Relaxed structures: CuFeBi

A uniaxial stress strained CuFeBi along [001]. Positive strain is tensile. The atoms and the rest of the lattice relaxed, so that the only stress is the imposed one.

CuFeBi (P4/nmm), spin-polarized, relaxed in LDA (our DFT code) (doubtful):
{"group": "P4/nmm", "origin": 2, "cell": {"a": 3.888, "c": 6.409}, "sites": [["Bi", "2c", 0.25, 0.25, 0.3104], ["Cu", "2c", 0.25, 0.25, 0.7578], ["Fe", "2a", 0.25, 0.75, 0]]}

CuFeBi (P4/nmm), -0.8% uniaxial strain along [001], spin-polarized, relaxed in PBEsol (VASP) (doubtful):
{"group": "P4/nmm", "origin": 2, "cell": {"a": 3.935, "c": 6.483}, "sites": [["Bi", "2c", 0.25, 0.25, 0.3115], ["Cu", "2c", 0.25, 0.25, 0.7561], ["Fe", "2a", 0.25, 0.75, 0]]}

CuFeBi (P4/nmm), -0.8% uniaxial strain along [001], spin-polarized, relaxed in LDA (our DFT code) (doubtful):
{"group": "P4/nmm", "origin": 2, "cell": {"a": 3.897, "c": 6.358}, "sites": [["Bi", "2c", 0.25, 0.25, 0.3102], ["Cu", "2c", 0.25, 0.25, 0.7567], ["Fe", "2a", 0.25, 0.75, 0]]}

CuFeBi (P4/nmm), -0.8% uniaxial strain along [001], spin-polarized, relaxed in r2SCAN (our DFT code) (doubtful):
{"group": "P4/nmm", "origin": 2, "cell": {"a": 3.954, "c": 6.716}, "sites": [["Bi", "2c", 0.25, 0.25, 0.3128], ["Cu", "2c", 0.25, 0.25, 0.7555], ["Fe", "2a", 0.25, 0.75, 0]]}

CuFeBi (P4/nmm), +0.8% uniaxial strain along [001], spin-polarized, relaxed in PBEsol (VASP) (doubtful):
{"group": "P4/nmm", "origin": 2, "cell": {"a": 3.918, "c": 6.588}, "sites": [["Bi", "2c", 0.25, 0.25, 0.3114], ["Cu", "2c", 0.25, 0.25, 0.7585], ["Fe", "2a", 0.25, 0.75, 0]]}

CuFeBi (P4/nmm), +0.8% uniaxial strain along [001], spin-polarized, relaxed in LDA (our DFT code) (doubtful):
{"group": "P4/nmm", "origin": 2, "cell": {"a": 3.879, "c": 6.46}, "sites": [["Bi", "2c", 0.25, 0.25, 0.3104], ["Cu", "2c", 0.25, 0.25, 0.7589], ["Fe", "2a", 0.25, 0.75, 0]]}

CuFeBi (P4/nmm), +0.8% uniaxial strain along [001], spin-polarized, relaxed in r2SCAN (our DFT code) (doubtful):
{"group": "P4/nmm", "origin": 2, "cell": {"a": 3.938, "c": 6.824}, "sites": [["Bi", "2c", 0.25, 0.25, 0.3121], ["Cu", "2c", 0.25, 0.25, 0.7588], ["Fe", "2a", 0.25, 0.75, 0]]}

CuFeBi (P4/nmm), +1.6% uniaxial strain along [001], spin-polarized, relaxed in PBEsol (VASP) (doubtful):
{"group": "P4/nmm", "origin": 2, "cell": {"a": 3.91, "c": 6.64}, "sites": [["Bi", "2c", 0.25, 0.25, 0.3112], ["Cu", "2c", 0.25, 0.25, 0.7599], ["Fe", "2a", 0.25, 0.75, 0]]}

CuFeBi (P4/nmm), +1.6% uniaxial strain along [001], spin-polarized, relaxed in LDA (our DFT code) (doubtful):
{"group": "P4/nmm", "origin": 2, "cell": {"a": 3.87, "c": 6.511}, "sites": [["Bi", "2c", 0.25, 0.25, 0.3103], ["Cu", "2c", 0.25, 0.25, 0.7602], ["Fe", "2a", 0.25, 0.75, 0]]}

CuFeBi (P4/nmm), +1.6% uniaxial strain along [001], spin-polarized, relaxed in r2SCAN (our DFT code) (doubtful):
{"group": "P4/nmm", "origin": 2, "cell": {"a": 3.93, "c": 6.879}, "sites": [["Bi", "2c", 0.25, 0.25, 0.3116], ["Cu", "2c", 0.25, 0.25, 0.7607], ["Fe", "2a", 0.25, 0.75, 0]]}

CuFeBi (P4/nmm), +1.6% uniaxial strain along [001], other dimensions held, spin-polarized, relaxed in PBEsol (VASP) (doubtful):
{"group": "P4/nmm", "origin": 2, "cell": {"a": 3.926, "c": 6.64}, "sites": [["Bi", "2c", 0.25, 0.25, 0.3105], ["Cu", "2c", 0.25, 0.25, 0.7607], ["Fe", "2a", 0.25, 0.75, 0]]}

CuFeBi (P4/nmm), +1.6% uniaxial strain along [001], other dimensions held, spin-polarized, relaxed in LDA (our DFT code) (doubtful):
{"group": "P4/nmm", "origin": 2, "cell": {"a": 3.888, "c": 6.511}, "sites": [["Bi", "2c", 0.25, 0.25, 0.3096], ["Cu", "2c", 0.25, 0.25, 0.7612], ["Fe", "2a", 0.25, 0.75, 0]]}

CuFeBi (P4/nmm), +1.6% uniaxial strain along [001], other dimensions held, spin-polarized, relaxed in r2SCAN (our DFT code) (doubtful):
{"group": "P4/nmm", "origin": 2, "cell": {"a": 3.946, "c": 6.879}, "sites": [["Bi", "2c", 0.25, 0.25, 0.3109], ["Cu", "2c", 0.25, 0.25, 0.7615], ["Fe", "2a", 0.25, 0.75, 0]]}
